Relaxed point defects in CaSn2Te3 (Immm)

Each is one defect in a periodic cell, named by the atoms that it adds and removes. Nearby atoms may have rearranged, and its site needn't be the most stable one. Unless it was free, the lattice is the bulk crystal's, which may come from another functional.

One Ca vacancy (Ca11Sn24Te36), relaxed in r2SCAN:
71
Lattice="0 12.7417 0 13.5589 0 0 13.5589 12.7417 -13.6104" pbc="T T T"
Te 20.338 12.812 -11.353
Sn 15.767 15.768 -11.413
Sn 24.901 15.768 -11.414
Sn 15.767 22.22 -11.413
Sn 24.902 22.221 -11.414
Te 11.259 12.775 -11.286
Te 15.861 12.776 -11.284
Sn 20.336 15.827 -11.33
Te 11.291 19.166 -11.327
Te 15.828 19.165 -11.326
Te 20.339 19.19 -11.337
Sn 20.336 22.231 -11.317
Te 13.56 9.622 -9.078
Te 18.08 9.634 -9.086
Te 22.598 9.635 -9.088
Sn 9.091 12.694 -9.089
Sn 13.562 12.66 -9.125
Sn 18.031 12.693 -9.084
Te 13.56 15.992 -9.077
Te 18.084 16.005 -9.083
Te 22.594 16.007 -9.084
Sn 9.045 19.049 -9.064
Sn 13.562 19.027 -9.087
Sn 18.076 19.049 -9.061
Te 6.78 6.414 -6.804
Te 11.299 6.396 -6.805
Te 15.82 6.396 -6.804
Ca 6.78 9.631 -6.805
Ca 11.295 9.599 -6.806
Ca 15.824 9.599 -6.804
Te 6.78 12.786 -6.805
Te 11.302 12.768 -6.805
Te 15.816 12.767 -6.806
Ca 6.78 15.952 -6.805
Ca 11.294 15.952 -6.806
Ca 15.825 15.952 -6.805
Sn 9.047 6.307 -4.55
Sn 13.56 6.284 -4.526
Sn 18.075 6.308 -4.547
Te 4.521 9.634 -4.523
Te 9.04 9.633 -4.523
Te 13.558 9.623 -4.533
Sn 9.093 12.692 -4.525
Sn 13.56 12.66 -4.488
Sn 18.029 12.693 -4.52
Te 4.525 16.007 -4.527
Te 9.035 16.005 -4.527
Te 13.559 15.993 -4.534
Sn 6.775 3.085 -2.277
Te 6.78 6.448 -2.273
Te 11.291 6.426 -2.284
Te 15.828 6.424 -2.283
Sn 6.775 9.488 -2.289
Te 6.78 12.812 -2.257
Te 11.258 12.778 -2.326
Te 15.859 12.775 -2.323
Sn 2.213 3.026 -2.197
Sn 11.34 3.028 -2.202
Sn 2.212 9.479 -2.197
Sn 11.341 9.479 -2.201
Ca 4.495 0.017 0
Ca 9.066 0.017 0
Te 4.505 3.194 0.001
Te 9.052 3.194 0
Te 13.558 3.18 -0.001
Ca 0.001 6.374 0
Ca 4.519 6.389 0
Ca 9.042 6.39 0
Te 13.558 9.544 -0.001
Te 4.507 9.562 0
Te 9.051 9.563 0
